Y2VAu3 (R-3m)

This crystal was derived from Y2VIr3 (R-3m; itself a constructed crystal) by replacing Ir by Au.

How was it computed?
Structure relaxed by r2SCAN in our DFT code. Relaxed separately: the hybrid HSE06 (our DFT code) and PBEsol (our DFT code).

Computing times, on virtual CPUs of a shared AMD EPYC server
Method | k-points | One run
r2SCAN (our DFT code) | 9×9×9 | 2.1 min on 1 CPU
r2SCAN (VASP) | 9×9×9 | not given
PBEsol (our DFT code) | 9×9×9 | 75 s on 1 CPU
rMS-RPBEl (VASP) | 9×9×9 | not given
r2SCAN (our DFT code, second run) | 9×9×9 | 88 s on 1 CPU
HSE06 (our DFT code) | 7×7×7 | 56 s on 12 CPUs
HSE12s (our DFT code) | 7×7×7 | 54 s on 12 CPUs
PBEsol+DMFT (w2dynamics) | 8×8×8 | not given
One run is the wall time to compute the 6-atom cell from scratch, at fixed geometry with those k-points, plus any analysis of its bands, orbitals and charges, which differs between methods. DMFT's k-points and times are for primitive cells, which can have fewer atoms, and one run covers its bands and all the iterations of its loop.

A machine-learned potential finds that this structure, once disturbed, distorts and gains at least 11 meV per atom. r2SCAN tends to overstate a metal's moments. HSE06 tends to make a metal's bands too wide and its moments too large, so a GGA is often nearer to measurement. The density of states is a broadened average over interpolated bands, and can be 20% or more from the value at the Fermi level itself. Bulk Y2VAu3 was computed with parallel spins. At its relaxed geometry under PBEsol, the lower of two antiparallel starts ends about 15 meV per magnetic atom higher, and no other order was tried. That test may not hold for r2SCAN, which finds much larger moments.

Where are the atoms?
{"space_group": "R-3m (No. 166, hexagonal axes)", "abc_angstrom": [5.67, 5.67, 13.424], "angles": [90, 90, 120], "sites": [["V", "3a", 0, 0, 0], ["Y", "6c", 0, 0, 0.3699], ["Au", "9d", 0, 0.5, 0.5]]}

What does the calculation predict?
Formation energy (eV/atom): r2SCAN gives −0.506, HSE06 gives −0.563, PBEsol gives −0.417
Spin moment per atom (μB): r2SCAN gives 0.66, HSE06 gives 0.74, PBEsol gives 0.49
Volume per atom (Å³): r2SCAN gives 20.76, HSE06 gives 21.02, PBEsol gives 19.90
Bulk modulus (GPa): PBEsol gives 108
Density of states at E_F (states/eV per atom): r2SCAN gives 0.85, HSE06 gives 0.45, PBEsol gives 1.18
Shear modulus (GPa): PBEsol gives 37

It has no band gap in r2SCAN. It has none in HSE06 or HSE12s either. Dynamical mean-field theory (PBEsol+DMFT in w2dynamics; U = 4.9 eV and J = 0.64 eV on V d) describes the paramagnet at 600 K. Such results depend on U and J. The paramagnet is a bad metal, in which d electrons of V scatter too strongly to form quasiparticles, so it has no mass enhancement. It has unscreened d moments of up to 3.1 μB.

What is known of its stability?
At 0 K, PBEsol finds no imaginary vibration at the zone centre, though the machine-learned potential PET-OMat-S finds a vibration that is very soft or unstable.